Relaxed structures from a DFT study of gaseous C2H5Br; name: bromoethane

They can include metastable forms and fragments. An ion may have rearranged or come apart. Learned potentials proposed many of the starting structures.

The neutral form of the molecule with SMILES CCBr (1 Br, 2 C and 5 H atoms, singlet), relaxed in ωB97X-D3(BJ):
8
pbc="F F F"
C 0.797 0.069 0.138
C -0.714 -0.006 0.068
Br -1.309 -0.539 -1.705
H 1.185 0.799 -0.574
H 1.102 0.37 1.145
H 1.246 -0.901 -0.084
H -1.122 -0.748 0.752
H -1.184 0.956 0.261

The cation of the molecule with SMILES CCBr (1 Br, 2 C and 5 H atoms, charge +1, doublet), relaxed in ωB97X-D3(BJ):
8
pbc="F F F"
C 0.796 0.052 0.106
C -0.736 0.014 0.12
Br -1.208 -0.524 -1.699
H 1.188 0.798 -0.586
H 1.07 0.353 1.124
H 1.236 -0.926 -0.09
H -1.148 -0.759 0.765
H -1.197 0.99 0.26

The anion of the molecule with SMILES CCBr (1 Br, 2 C and 5 H atoms, charge -1, doublet), relaxed in ωB97X-D3(BJ):
8
pbc="F F F"
C 0.668 0.342 0.231
C -0.783 0.24 0.543
Br -0.409 -2.118 -2.511
H 0.953 1.368 -0.049
H 1.292 0.079 1.097
H 0.912 -0.324 -0.6
H -1.414 -0.387 -0.075
H -1.22 0.801 1.364

The neutral form of the molecule with SMILES C[CH]Br (1 Br, 2 C and 4 H atoms, doublet), relaxed in ωB97X-D3(BJ):
7
pbc="F F F"
C -0.685 -0.102 -0.002
C 0.737 0.274 -0.188
Br 2.066 -0.846 0.472
H -1.329 0.57 -0.575
H -0.87 -1.129 -0.33
H -0.986 -0.041 1.053
H 1.068 1.273 -0.431

The cation of the molecule with SMILES C[CH]Br (1 Br, 2 C and 4 H atoms, charge +1, singlet), relaxed in ωB97X-D3(BJ):
7
pbc="F F F"
C -0.641 -0.236 0.023
C 0.682 0.343 -0.01
Br 2.164 -0.555 -0.356
H -1.273 0.349 -0.666
H -0.68 -1.3 -0.194
H -1.068 -0.006 1.015
H 0.817 1.406 0.189

The anion of the molecule with SMILES C[CH]Br (1 Br, 2 C and 4 H atoms, charge -1, singlet), relaxed in ωB97X-D3(BJ):
7
pbc="F F F"
C -0.651 -0.06 -0.081
C 0.776 0.221 -0.541
Br 1.946 -0.981 0.704
H -1.303 0.649 -0.616
H -0.975 -1.069 -0.366
H -0.857 0.052 1.001
H 1.064 1.189 -0.101

The neutral form of the molecule with SMILES [CH2]CBr (1 Br, 2 C and 4 H atoms, doublet), relaxed in ωB97X-D3(BJ):
7
pbc="F F F"
C -0.875 0.266 -0.024
C 0.454 -0.288 -0.231
Br 1.644 0.263 1.289
H -1.096 1.281 -0.33
H -1.587 -0.249 0.608
H 0.966 0.1 -1.108
H 0.493 -1.373 -0.205

The cation of the molecule with SMILES [CH2]CBr (1 Br, 2 C and 4 H atoms, charge +1, singlet), relaxed in ωB97X-D3(BJ):
7
pbc="F F F"
C -0.658 0.313 0.158
C 0.459 -0.414 -0.418
Br 0.989 0.5 1.286
H -0.924 1.287 -0.237
H -1.411 -0.226 0.724
H 1.017 0.026 -1.237
H 0.529 -1.487 -0.277

The anion of the molecule with SMILES [CH2]CBr (1 Br, 2 C and 4 H atoms, charge -1, singlet), relaxed in ωB97X-D3(BJ):
7
pbc="F F F"
C -1.091 -0.034 -0.394
C 0.131 0.454 -0.217
Br 2.881 -1.266 1.836
H -1.843 0.487 -0.982
H -1.383 -0.981 0.049
H 0.416 1.404 -0.664
H 0.888 -0.064 0.372
